Relaxed crystal structures

SrGe(PO4)2 (C2/m), relaxed in HSE06:
{"group": "C2/m", "cell": {"a": 7.916, "b": 5.084, "c": 7.38, "beta": 93.61}, "sites": [["Sr", "2a", 0, 0, 0], ["Ge", "2c", 0, 0, 0.5], ["P", "4i", 0.3644, 0, 0.7065], ["O", "4i", 0.2285, 0, 0.5514], ["O", "4i", 0.3059, 0, 0.8963], ["O", "8j", 0.0233, 0.252, 0.3148]]}

GeSe2 (I-42d), relaxed in HSE06:
{"group": "I-42d", "cell": {"a": 6.012, "c": 9.523}, "sites": [["Ge", "4a", 0, 0, 0], ["Se", "8d", 0.2316, 0.25, 0.125]]}
